Relaxed point defects in Y5Zr3N8 (R-3m)

Each is one defect in a periodic cell, named by the atoms that it adds and removes. Nearby atoms may have rearranged, and its site needn't be the most stable one. Unless it was free, the lattice is the bulk crystal's, which may come from another functional.

One interstitial O atom (N32OY20Zr12), relaxed in r2SCAN with the lattice free:
65
Lattice="6.7483 3.8962 -5.5488 0 7.7923 5.5488 6.7483 -3.8962 5.5488" pbc="T T T"
Y 6.749 1.972 -2.801
N 1.715 1.007 -1.31
N 11.784 1.007 -1.31
N 3.358 3.854 -1.31
N 6.749 3.881 -1.296
N 10.14 3.854 -1.31
N 5.097 6.836 -1.343
N 8.402 6.836 -1.343
N 6.749 9.699 -1.343
N 4.803 1.122 -1.172
N 8.696 1.122 -1.172
Zr 3.368 0.029 -0.002
Zr 10.131 0.029 -0.002
Zr 5.032 2.911 -0.002
Zr 8.467 2.911 -0.002
Zr 6.749 5.861 -0.025
Zr 5.078 8.755 -0.025
N 6.749 7.79 0.984
N 3.356 1.957 1.307
N 6.749 1.995 1.303
N 10.143 1.957 1.307
N 5.11 4.851 1.308
N 8.388 4.851 1.308
Y 5.04 6.803 2.748
Y 8.459 6.803 2.748
Y 3.387 -1.943 2.775
Y 6.749 -1.949 2.779
Y 10.111 -1.943 2.775
Y 1.694 0.978 2.774
Y 5.063 0.972 2.779
Y 8.436 0.972 2.779
Y 11.805 0.978 2.774
Y 3.373 3.887 2.774
Y 6.749 3.88 2.775
Y 10.126 3.887 2.774
O 6.749 7.79 3.413
N 5.106 2.926 4.239
N 8.393 2.926 4.239
N 6.749 -0.002 4.253
N 3.386 5.849 4.252
N 10.112 5.849 4.252
N 6.749 5.543 4.377
Y 3.38 1.944 5.539
Y 10.119 1.944 5.539
Zr 5.085 4.847 5.546
Zr 8.414 4.847 5.546
Zr 1.672 4.859 5.524
Y 6.749 7.79 5.523
Zr 5.084 -0.963 5.55
Zr 8.415 -0.963 5.55
Zr 6.749 1.921 5.55
N 6.749 -1.897 6.855
N 5.108 0.946 6.855
N 8.391 0.946 6.855
N 3.366 3.944 6.856
N 6.749 3.872 6.856
N 10.133 3.944 6.856
N 1.727 6.783 6.856
N 5.02 6.792 6.851
N 8.479 6.792 6.851
N 11.772 6.783 6.856
Y 6.749 -0.002 8.297
Y 5.07 2.922 8.323
Y 8.429 2.922 8.323
Y 6.749 3.9 11.088
